Relaxed structures from a DFT study of cyclo[C(CH2CH3)(SiH)CHCHCHCH] adsorbed on Si-terminated NiSi2(111)

They can include metastable forms and reference structures, such as a clean host or a free molecule. Learned potentials proposed many of the starting structures, and made any amorphous part.

A slab (C7H10Ni36Si73), relaxed in rev-vdW-DF2 with the first 54 atoms held:
126
Lattice="11.5344 0 0 -5.7672 9.9891 0 0 0 30" pbc="T T F"
Si 0 2.22 6
Si 3.845 2.22 6
Si 7.69 2.22 6
Si -1.922 5.55 6
Si 1.922 5.55 6
Si 5.767 5.55 6
Si -3.845 8.879 6
Si 0 8.879 6
Si 3.845 8.879 6
Ni 1.922 1.11 6.785
Ni 5.767 1.11 6.785
Ni 9.612 1.11 6.785
Ni 0 4.44 6.785
Ni 3.845 4.44 6.785
Ni 7.69 4.44 6.785
Ni -1.922 7.769 6.785
Ni 1.922 7.769 6.785
Ni 5.767 7.769 6.785
Si 0 0 7.57
Si 3.845 0 7.57
Si 7.69 0 7.57
Si -1.922 3.33 7.57
Si 1.922 3.33 7.57
Si 5.767 3.33 7.57
Si -3.845 6.659 7.57
Si 0 6.659 7.57
Si 3.845 6.659 7.57
Si 1.922 1.11 9.139
Si 5.767 1.11 9.139
Si 9.612 1.11 9.139
Si 0 4.44 9.139
Si 3.845 4.44 9.139
Si 7.69 4.44 9.139
Si -1.922 7.769 9.139
Si 1.922 7.769 9.139
Si 5.767 7.769 9.139
Ni 0 0 9.924
Ni 3.845 0 9.924
Ni 7.69 0 9.924
Ni -1.922 3.33 9.924
Ni 1.922 3.33 9.924
Ni 5.767 3.33 9.924
Ni -3.845 6.659 9.924
Ni 0 6.659 9.924
Ni 3.845 6.659 9.924
Si 0 2.22 10.709
Si 3.845 2.22 10.709
Si 7.69 2.22 10.709
Si -1.922 5.55 10.709
Si 1.922 5.55 10.709
Si 5.767 5.55 10.709
Si -3.845 8.879 10.709
Si 0 8.879 10.709
Si 3.845 8.879 10.709
Si -1.89 3.312 12.277
Si 1.962 3.328 12.282
Si 5.776 3.299 12.27
Si -3.814 6.638 12.275
Si 0.034 6.643 12.28
Si 3.878 6.64 12.272
Si -5.727 9.974 12.281
Si -1.892 9.961 12.275
Si 1.946 9.961 12.276
Ni 0.058 2.214 13.046
Ni 7.694 2.2 13.033
Ni -1.889 5.531 13.05
Ni 5.794 5.515 13.047
Ni 3.861 2.175 13.077
Ni 1.968 5.561 13.097
Ni 3.878 8.847 13.055
Ni -3.807 8.857 13.058
Ni 0.037 8.857 13.074
Si 9.644 1.099 13.733
Si 3.876 4.396 13.842
Si 7.733 4.413 13.835
Si 5.806 7.742 13.818
Si 1.939 1.069 13.905
Si 5.793 1.084 13.877
Si 0.043 4.432 13.859
Si -1.886 7.747 13.864
Si 1.957 7.774 13.922
Si 7.705 2.192 15.425
Si -1.864 5.52 15.427
Si 5.862 5.467 15.405
Si 3.906 8.853 15.445
Si 3.849 2.141 15.467
Si 0.064 2.198 15.456
Si 2.006 5.567 15.486
Si -3.8 8.825 15.468
Si 0.043 8.861 15.476
Ni 9.648 1.113 15.953
Ni 3.902 4.35 16.137
Ni 5.822 7.697 16.096
Ni 1.903 1.02 16.242
Ni 5.795 1.073 16.194
Ni 0.089 4.446 16.165
Ni 7.761 4.401 16.152
Ni -1.866 7.728 16.168
Ni 1.976 7.846 16.283
Si -1.853 3.279 16.824
Si 1.964 3.266 16.919
Si 5.835 3.294 16.902
Si 4.021 6.507 16.887
Si -3.809 6.625 16.907
Si 0.04 6.649 16.919
Si -1.897 9.951 16.93
Si 7.798 0.119 17.04
Si 5.64 9.9 17.001
Si 2.827 7.646 18.425
C 4.951 9.901 18.89
C 8.322 0.352 18.97
C 10.429 1.33 19.262
C 9.098 1.584 19.284
C 3.582 9.203 19.256
H -0.32 2.073 19.423
H 7.386 0.245 19.545
H 8.64 2.549 19.504
H 2.011 6.925 19.454
H 5.795 9.467 19.451
H 4.267 6.786 20.673
C 3.617 8.878 20.78
H 5.598 7.941 20.882
H 2.591 8.632 21.105
C 4.555 7.732 21.161
H 3.906 9.795 21.32
H 4.532 7.561 22.247

A slab (C7H10Ni36Si73), relaxed in rev-vdW-DF2 with the first 54 atoms held:
126
Lattice="11.5344 0 0 -5.7672 9.9891 0 0 0 30" pbc="T T F"
Si 0 2.22 6
Si 3.845 2.22 6
Si 7.69 2.22 6
Si -1.922 5.55 6
Si 1.922 5.55 6
Si 5.767 5.55 6
Si -3.845 8.879 6
Si 0 8.879 6
Si 3.845 8.879 6
Ni 1.922 1.11 6.785
Ni 5.767 1.11 6.785
Ni 9.612 1.11 6.785
Ni 0 4.44 6.785
Ni 3.845 4.44 6.785
Ni 7.69 4.44 6.785
Ni -1.922 7.769 6.785
Ni 1.922 7.769 6.785
Ni 5.767 7.769 6.785
Si 0 0 7.57
Si 3.845 0 7.57
Si 7.69 0 7.57
Si -1.922 3.33 7.57
Si 1.922 3.33 7.57
Si 5.767 3.33 7.57
Si -3.845 6.659 7.57
Si 0 6.659 7.57
Si 3.845 6.659 7.57
Si 1.922 1.11 9.139
Si 5.767 1.11 9.139
Si 9.612 1.11 9.139
Si 0 4.44 9.139
Si 3.845 4.44 9.139
Si 7.69 4.44 9.139
Si -1.922 7.769 9.139
Si 1.922 7.769 9.139
Si 5.767 7.769 9.139
Ni 0 0 9.924
Ni 3.845 0 9.924
Ni 7.69 0 9.924
Ni -1.922 3.33 9.924
Ni 1.922 3.33 9.924
Ni 5.767 3.33 9.924
Ni -3.845 6.659 9.924
Ni 0 6.659 9.924
Ni 3.845 6.659 9.924
Si 0 2.22 10.709
Si 3.845 2.22 10.709
Si 7.69 2.22 10.709
Si -1.922 5.55 10.709
Si 1.922 5.55 10.709
Si 5.767 5.55 10.709
Si -3.845 8.879 10.709
Si 0 8.879 10.709
Si 3.845 8.879 10.709
Si -1.885 3.307 12.278
Si 1.947 3.311 12.28
Si 5.792 3.297 12.277
Si 3.881 6.642 12.269
Si -3.804 6.652 12.28
Si 0.04 6.658 12.272
Si -5.737 9.971 12.276
Si -1.904 9.972 12.28
Si 1.939 9.953 12.272
Ni 7.714 2.165 13.036
Ni -1.857 5.551 13.037
Ni 3.873 8.853 13.045
Ni 0.032 2.194 13.059
Ni 3.869 2.199 13.073
Ni 1.965 5.542 13.053
Ni 5.799 5.53 13.059
Ni -3.815 8.861 13.076
Ni 0.004 8.869 13.092
Si 7.751 4.408 13.712
Si 3.878 4.418 13.829
Si 1.94 7.763 13.848
Si 1.956 1.085 13.887
Si 5.794 1.094 13.896
Si 9.649 1.076 13.852
Si 0.052 4.419 13.851
Si -1.906 7.744 13.922
Si 5.796 7.75 13.851
Si 7.753 2.144 15.434
Si 0.039 2.177 15.444
Si -1.806 5.524 15.444
Si 2.003 5.54 15.43
Si 5.86 5.507 15.437
Si 3.889 8.865 15.421
Si 3.871 2.18 15.478
Si -3.813 8.843 15.494
Si 0.004 8.858 15.487
Ni 7.855 4.355 15.917
Ni 3.933 4.403 16.125
Ni 5.799 7.722 16.144
Ni 1.946 7.769 16.139
Ni 1.96 1.079 16.199
Ni 5.8 1.116 16.219
Ni 9.67 1.055 16.164
Ni 0.123 4.401 16.151
Ni -1.929 7.708 16.257
Si -1.84 3.301 16.868
Si 5.962 3.423 16.935
Si 0.043 6.614 16.927
Si 3.884 6.683 16.937
Si -5.727 9.927 16.925
Si -1.882 9.947 16.938
Si 1.965 9.967 16.904
Si 2.009 3.282 16.979
Si 7.632 6.446 16.996
Si 3.511 4.83 18.402
C 6.323 4.206 18.704
C 7.208 5.529 18.735
H 8.236 5.288 19.063
H 6.903 3.42 19.225
H 2.327 5.297 19.202
H 5.292 1.659 19.529
H 3.561 2.051 19.468
C 5.045 4.519 19.543
C 6.494 6.4 19.703
H 6.876 7.381 19.996
C 4.453 2.064 20.117
C 5.328 5.879 20.122
C 4.748 3.47 20.634
H 4.633 6.37 20.807
H 4.267 1.371 20.95
H 3.9 3.826 21.245
H 5.623 3.443 21.309

A slab (C7H10Ni36Si73), relaxed in rev-vdW-DF2 with the first 54 atoms held:
126
Lattice="11.5344 0 0 -5.7672 9.9891 0 0 0 30" pbc="T T F"
Si 0 2.22 6
Si 3.845 2.22 6
Si 7.69 2.22 6
Si -1.922 5.55 6
Si 1.922 5.55 6
Si 5.767 5.55 6
Si -3.845 8.879 6
Si 0 8.879 6
Si 3.845 8.879 6
Ni 1.922 1.11 6.785
Ni 5.767 1.11 6.785
Ni 9.612 1.11 6.785
Ni 0 4.44 6.785
Ni 3.845 4.44 6.785
Ni 7.69 4.44 6.785
Ni -1.922 7.769 6.785
Ni 1.922 7.769 6.785
Ni 5.767 7.769 6.785
Si 0 0 7.57
Si 3.845 0 7.57
Si 7.69 0 7.57
Si -1.922 3.33 7.57
Si 1.922 3.33 7.57
Si 5.767 3.33 7.57
Si -3.845 6.659 7.57
Si 0 6.659 7.57
Si 3.845 6.659 7.57
Si 1.922 1.11 9.139
Si 5.767 1.11 9.139
Si 9.612 1.11 9.139
Si 0 4.44 9.139
Si 3.845 4.44 9.139
Si 7.69 4.44 9.139
Si -1.922 7.769 9.139
Si 1.922 7.769 9.139
Si 5.767 7.769 9.139
Ni 0 0 9.924
Ni 3.845 0 9.924
Ni 7.69 0 9.924
Ni -1.922 3.33 9.924
Ni 1.922 3.33 9.924
Ni 5.767 3.33 9.924
Ni -3.845 6.659 9.924
Ni 0 6.659 9.924
Ni 3.845 6.659 9.924
Si 0 2.22 10.709
Si 3.845 2.22 10.709
Si 7.69 2.22 10.709
Si -1.922 5.55 10.709
Si 1.922 5.55 10.709
Si 5.767 5.55 10.709
Si -3.845 8.879 10.709
Si 0 8.879 10.709
Si 3.845 8.879 10.709
Si -1.888 3.311 12.275
Si 1.953 3.311 12.277
Si 5.795 3.31 12.281
Si -3.812 6.643 12.277
Si 3.88 6.644 12.273
Si 0.037 6.651 12.268
Si -5.733 9.968 12.271
Si -1.897 9.971 12.282
Si 1.952 9.97 12.273
Ni 7.723 2.194 13.049
Ni -1.873 5.542 13.044
Ni 0.033 2.193 13.054
Ni 3.871 2.201 13.075
Ni 1.957 5.537 13.053
Ni 5.799 5.535 13.073
Ni -3.813 8.851 13.076
Ni 0.027 8.865 13.068
Ni 3.881 8.862 13.05
Si 0.041 4.417 13.837
Si 3.88 4.422 13.831
Si 7.741 4.419 13.8
Si 1.958 7.756 13.847
Si 1.957 1.081 13.867
Si 5.805 1.094 13.862
Si 9.646 1.085 13.852
Si -1.885 7.749 13.877
Si 5.797 7.75 13.87
Si 0.031 2.169 15.427
Si 7.75 2.181 15.446
Si -1.834 5.527 15.428
Si 1.987 5.529 15.426
Si 3.899 8.871 15.428
Si 3.872 2.181 15.478
Si 5.838 5.534 15.472
Si -3.79 8.834 15.472
Si 0.053 8.852 15.454
Ni 0.084 4.393 16.127
Ni 3.916 4.417 16.126
Ni 7.793 4.409 16.054
Ni 1.989 7.747 16.143
Ni 1.961 1.057 16.174
Ni 5.814 1.092 16.158
Ni 9.656 1.076 16.165
Ni -1.862 7.734 16.191
Ni 5.812 7.741 16.181
Si -1.851 3.309 16.875
Si 5.888 3.338 16.936
Si 0.068 6.614 16.907
Si 7.73 6.586 16.93
Si -5.73 9.957 16.908
Si -1.859 9.961 16.924
Si 1.964 9.958 16.894
Si 1.954 3.241 16.956
Si 3.913 6.663 16.987
Si 3.339 4.689 18.362
C 5.973 3.587 18.933
H 7.959 4.664 19.128
H 6.343 2.583 19.212
H 2.235 5.331 19.152
C 6.895 4.662 19.351
H 3.756 1.954 19.636
C 4.631 3.933 19.613
C 6.237 5.575 20.176
C 3.946 2.767 20.358
C 4.926 5.163 20.38
H 6.686 6.477 20.59
H 2.955 3.099 20.713
H 4.184 5.684 20.987
H 5.739 1.854 21.223
C 4.761 2.242 21.542
H 4.226 1.421 22.04
H 4.94 3.035 22.283

A slab (C7H10Ni36Si73), relaxed in rev-vdW-DF2 with the first 54 atoms held:
126
Lattice="11.5344 0 0 -5.7672 9.9891 0 0 0 30" pbc="T T F"
Si 0 2.22 6
Si 3.845 2.22 6
Si 7.69 2.22 6
Si -1.922 5.55 6
Si 1.922 5.55 6
Si 5.767 5.55 6
Si -3.845 8.879 6
Si 0 8.879 6
Si 3.845 8.879 6
Ni 1.922 1.11 6.785
Ni 5.767 1.11 6.785
Ni 9.612 1.11 6.785
Ni 0 4.44 6.785
Ni 3.845 4.44 6.785
Ni 7.69 4.44 6.785
Ni -1.922 7.769 6.785
Ni 1.922 7.769 6.785
Ni 5.767 7.769 6.785
Si 0 0 7.57
Si 3.845 0 7.57
Si 7.69 0 7.57
Si -1.922 3.33 7.57
Si 1.922 3.33 7.57
Si 5.767 3.33 7.57
Si -3.845 6.659 7.57
Si 0 6.659 7.57
Si 3.845 6.659 7.57
Si 1.922 1.11 9.139
Si 5.767 1.11 9.139
Si 9.612 1.11 9.139
Si 0 4.44 9.139
Si 3.845 4.44 9.139
Si 7.69 4.44 9.139
Si -1.922 7.769 9.139
Si 1.922 7.769 9.139
Si 5.767 7.769 9.139
Ni 0 0 9.924
Ni 3.845 0 9.924
Ni 7.69 0 9.924
Ni -1.922 3.33 9.924
Ni 1.922 3.33 9.924
Ni 5.767 3.33 9.924
Ni -3.845 6.659 9.924
Ni 0 6.659 9.924
Ni 3.845 6.659 9.924
Si 0 2.22 10.709
Si 3.845 2.22 10.709
Si 7.69 2.22 10.709
Si -1.922 5.55 10.709
Si 1.922 5.55 10.709
Si 5.767 5.55 10.709
Si -3.845 8.879 10.709
Si 0 8.879 10.709
Si 3.845 8.879 10.709
Si 7.715 0.004 12.274
Si -1.883 3.322 12.28
Si 1.956 3.318 12.281
Si 5.809 3.292 12.27
Si -3.808 6.623 12.279
Si 0.035 6.643 12.277
Si 3.872 6.637 12.278
Si -5.744 9.982 12.276
Si -1.891 9.965 12.269
Ni 5.803 5.486 13.036
Ni 0.031 8.868 13.046
Ni 3.854 8.882 13.037
Ni 0.036 2.207 13.073
Ni 3.885 2.186 13.052
Ni 7.746 2.223 13.093
Ni -1.884 5.533 13.079
Ni 1.954 5.535 13.06
Ni -3.81 8.855 13.054
Si 5.78 7.727 13.709
Si 1.959 1.088 13.812
Si 5.822 1.098 13.849
Si -1.883 7.752 13.85
Si 9.655 1.094 13.893
Si 0.036 4.422 13.89
Si 3.873 4.403 13.855
Si 7.732 4.438 13.927
Si 1.946 7.753 13.851
Si 3.905 2.153 15.428
Si 1.973 5.536 15.447
Si 5.794 5.458 15.446
Si -3.815 8.809 15.426
Si 0.072 8.847 15.423
Si 3.854 8.862 15.435
Si 0.06 2.216 15.475
Si 7.772 2.231 15.491
Si -1.861 5.532 15.497
Ni 5.719 7.662 15.914
Ni 1.959 1.042 16.098
Ni 5.858 1.089 16.142
Ni -1.866 7.757 16.144
Ni 9.703 1.086 16.213
Ni 3.855 4.347 16.155
Ni 0.065 4.419 16.204
Ni 1.956 7.747 16.165
Ni 7.748 4.48 16.267
Si 5.809 3.315 16.925
Si 3.884 6.598 16.871
Si 0.034 6.651 16.927
Si 5.847 9.787 16.892
Si -1.828 9.937 16.925
Si 1.987 9.963 16.902
Si -1.87 3.313 16.955
Si 1.939 3.268 16.984
Si -3.887 6.83 17.015
Si 2.513 1.22 18.383
C 7.035 7.689 18.736
C -5.223 9.101 18.66
H 6.309 6.917 19.051
H 3.571 1.95 19.157
H 5.333 8.985 19.163
C 1.402 0.099 19.511
H -0.267 1.434 19.82
C -3.447 7.907 19.763
H -2.791 7.103 20.105
C -3.375 9.182 20.192
C 0.502 0.94 20.442
H 1.681 2.769 20.67
H -2.649 9.547 20.922
H -0.037 0.232 21.099
C 1.217 1.988 21.292
H 2.006 1.54 21.915
H 0.505 2.486 21.965

A slab (C7H10Ni36Si73), relaxed in rev-vdW-DF2 with the first 54 atoms held:
126
Lattice="11.5344 0 0 -5.7672 9.9891 0 0 0 30" pbc="T T F"
Si 0 2.22 6
Si 3.845 2.22 6
Si 7.69 2.22 6
Si -1.922 5.55 6
Si 1.922 5.55 6
Si 5.767 5.55 6
Si -3.845 8.879 6
Si 0 8.879 6
Si 3.845 8.879 6
Ni 1.922 1.11 6.785
Ni 5.767 1.11 6.785
Ni 9.612 1.11 6.785
Ni 0 4.44 6.785
Ni 3.845 4.44 6.785
Ni 7.69 4.44 6.785
Ni -1.922 7.769 6.785
Ni 1.922 7.769 6.785
Ni 5.767 7.769 6.785
Si 0 0 7.57
Si 3.845 0 7.57
Si 7.69 0 7.57
Si -1.922 3.33 7.57
Si 1.922 3.33 7.57
Si 5.767 3.33 7.57
Si -3.845 6.659 7.57
Si 0 6.659 7.57
Si 3.845 6.659 7.57
Si 1.922 1.11 9.139
Si 5.767 1.11 9.139
Si 9.612 1.11 9.139
Si 0 4.44 9.139
Si 3.845 4.44 9.139
Si 7.69 4.44 9.139
Si -1.922 7.769 9.139
Si 1.922 7.769 9.139
Si 5.767 7.769 9.139
Ni 0 0 9.924
Ni 3.845 0 9.924
Ni 7.69 0 9.924
Ni -1.922 3.33 9.924
Ni 1.922 3.33 9.924
Ni 5.767 3.33 9.924
Ni -3.845 6.659 9.924
Ni 0 6.659 9.924
Ni 3.845 6.659 9.924
Si 0 2.22 10.709
Si 3.845 2.22 10.709
Si 7.69 2.22 10.709
Si -1.922 5.55 10.709
Si 1.922 5.55 10.709
Si 5.767 5.55 10.709
Si -3.845 8.879 10.709
Si 0 8.879 10.709
Si 3.845 8.879 10.709
Si -1.864 3.299 12.271
Si 1.951 3.328 12.279
Si 5.8 3.312 12.278
Si -3.813 6.639 12.275
Si 0.031 6.64 12.273
Si 3.875 6.644 12.28
Si -5.736 9.964 12.274
Si -1.899 9.972 12.28
Si 1.962 9.962 12.277
Ni 3.857 2.214 13.045
Ni 7.757 2.202 13.034
Ni -1.884 5.515 13.045
Ni 0.06 2.178 13.079
Ni 5.8 5.532 13.05
Ni 1.947 5.56 13.092
Ni 0.036 8.847 13.057
Ni -3.818 8.859 13.059
Ni 3.876 8.858 13.074
Si 5.807 1.101 13.734
Si 0.041 4.398 13.842
Si 7.718 4.415 13.838
Si -1.892 7.742 13.817
Si 1.984 1.069 13.915
Si 9.664 1.087 13.87
Si 3.873 4.431 13.859
Si 5.802 7.748 13.865
Si 1.962 7.772 13.918
Si 7.785 2.193 15.424
Si -1.909 5.467 15.404
Si 5.82 5.52 15.429
Si 0.047 8.853 15.446
Si 0.113 2.143 15.469
Si 3.891 2.201 15.456
Si 1.95 5.565 15.482
Si -3.782 8.828 15.471
Si 3.912 8.86 15.476
Ni 5.838 1.117 15.953
Ni 0.056 4.356 16.137
Ni -1.873 7.698 16.092
Ni 9.701 1.076 16.184
Ni 3.867 4.448 16.163
Ni 7.73 4.399 16.155
Ni 5.818 7.727 16.168
Ni 2.061 1.021 16.257
Ni 1.983 7.836 16.28
Si 5.803 3.279 16.829
Si -1.878 3.296 16.898
Si 1.991 3.268 16.924
Si -0.073 6.52 16.879
Si -3.775 6.625 16.908
Si 3.911 6.648 16.925
Si -5.683 9.951 16.931
Si 7.693 0.118 17.011
Si -1.667 9.889 17.023
Si 1.152 7.604 18.433
C 7.209 0.347 18.94
C -0.944 9.846 18.91
C 5.088 1.276 19.292
C 6.413 1.56 19.281
C 0.453 9.184 19.268
H 1.881 6.766 19.435
H 8.171 0.27 19.472
H 4.291 2.003 19.467
H 6.854 2.536 19.493
H -1.764 9.374 19.478
C 0.386 8.872 20.804
H -0.135 7.905 20.928
H 2.466 8.199 21.069
H -0.261 9.63 21.277
C 1.718 8.845 21.552
H 2.147 9.854 21.638
H 1.566 8.466 22.573
